Relaxed structures: In0.8125Ga0.1875As/In0.6875Ga0.3125As0.75Sb0.25 on In0.625Al0.375As(001)

Each layer is strained to the substrate's lattice, and an alloy is one quasirandom cell.

Bulk In0.6875Ga0.3125As0.75Sb0.25, strained in its (001) plane (12 As, 5 Ga, 11 In and 4 Sb atoms), relaxed in r2SCAN+rVV10:
32
Lattice="8.3835 0 0 0 8.3835 0 0 0 12.401" pbc="T T T"
In 4.133 0.024 0.616
In 4.117 4.172 0.638
In 0.061 0.119 0.711
Ga 0.095 4.086 0.698
As 2.025 4.17 2.194
Sb 6.372 4.158 2.232
As 2.134 0.004 2.316
Sb 6.248 0.011 2.376
In 2.12 2.141 3.849
In 2.103 6.227 3.84
In 6.265 2.14 4.079
In 6.281 6.225 4.066
As 0.058 2.124 5.473
As 4.135 2.23 5.548
As 0.069 6.258 5.506
As 4.127 6.151 5.577
In 0.085 0.017 6.99
In 4.117 0.027 6.969
Ga 4.169 4.156 7.072
In 8.376 4.173 7.092
As 2.191 4.09 8.52
As 2.103 0.136 8.612
As 6.172 4.17 8.587
Sb 6.291 0.004 8.683
In 2.169 6.279 9.944
Ga 2.106 2.147 10.033
Ga 6.283 2.21 10.13
Ga 6.194 6.157 10.068
As 4.156 2.116 11.428
As 0.044 2.215 11.488
As 4.236 6.273 11.508
Sb 8.332 6.188 11.577

A superlattice of the two layers (42 As, 11 Ga, 37 In and 6 Sb atoms), relaxed in r2SCAN:
96
Lattice="8.3835 0 0 0 8.3835 0 0 0 36.8631" pbc="T T T"
In 4.185 8.334 0.75
In 0.004 4.216 0.783
Ga 4.172 4.23 0.788
In 8.38 8.348 0.839
As 2.188 4.205 2.219
As 6.185 4.292 2.246
As 2.126 8.372 2.334
As 6.247 8.267 2.373
In 2.145 2.134 3.803
In 6.245 2.126 3.763
Ga 6.239 6.239 3.787
In 2.127 6.25 3.828
As 8.271 6.27 5.2
As 8.378 2.099 5.271
As 4.292 6.19 5.318
As 4.207 2.194 5.396
Ga 4.222 4.209 6.795
In 8.371 4.203 6.799
In 4.214 8.366 6.803
In 8.363 8.36 6.8
As 2.209 4.205 8.224
As 6.19 4.191 8.255
As 2.111 8.379 8.345
As 6.278 0.003 8.376
In 2.157 2.14 9.866
In 6.247 2.138 9.867
In 6.245 6.248 9.859
In 2.155 6.251 9.859
As 0.004 6.263 11.329
As 8.38 2.116 11.355
As 4.219 2.193 11.522
As 4.206 6.201 11.493
Ga 4.227 4.216 12.946
In 8.361 4.204 12.913
In 8.355 8.366 12.869
In 4.232 8.373 12.978
As 2.19 4.193 14.311
As 2.061 0.007 14.414
As 6.212 4.275 14.444
As 6.339 8.286 14.55
In 2.094 2.134 15.908
In 2.082 6.257 15.896
In 6.307 2.121 15.976
Ga 6.305 6.248 15.953
As 4.265 6.293 17.334
As 8.322 6.187 17.425
As 4.169 2.09 17.46
As 0.04 2.196 17.533
Ga 0.065 4.224 18.919
In 4.139 4.233 18.932
In 4.127 8.346 18.95
In 0.057 8.353 18.968
As 2.003 4.233 20.429
Sb 6.388 4.221 20.514
As 2.108 8.353 20.602
Sb 6.265 8.351 20.664
In 2.089 2.163 22.059
In 2.098 6.224 22.144
In 6.281 2.148 22.302
In 6.275 6.228 22.398
As 0.056 2.135 23.723
As 4.128 2.24 23.756
As 0.071 6.262 23.806
As 4.115 6.154 23.871
In 4.116 0.053 25.216
In 0.083 0.037 25.256
Ga 4.166 4.142 25.325
In 8.376 4.166 25.361
As 2.192 4.086 26.775
As 6.166 4.163 26.84
Sb 6.283 0.006 26.942
As 2.107 0.142 26.863
In 2.164 6.28 28.192
Ga 2.106 2.147 28.28
Ga 6.184 6.149 28.323
Ga 6.276 2.213 28.382
As 4.149 2.124 29.671
As 0.045 2.214 29.72
Sb 8.328 6.178 29.829
As 4.225 6.265 29.763
In 4.135 0.033 31.246
In 0.057 0.128 31.34
Ga 0.105 4.065 31.343
In 4.099 4.163 31.298
As 2.131 0.026 32.931
As 2.015 4.142 32.87
Sb 6.375 4.124 32.86
Sb 6.246 0.038 32.999
In 2.087 6.256 34.438
In 2.117 2.108 34.54
In 6.29 6.223 34.632
In 6.256 2.138 34.745
As 4.138 6.162 36.115
As 0.051 6.298 36.086
As 0.039 2.074 36.161
As 4.142 2.206 36.244
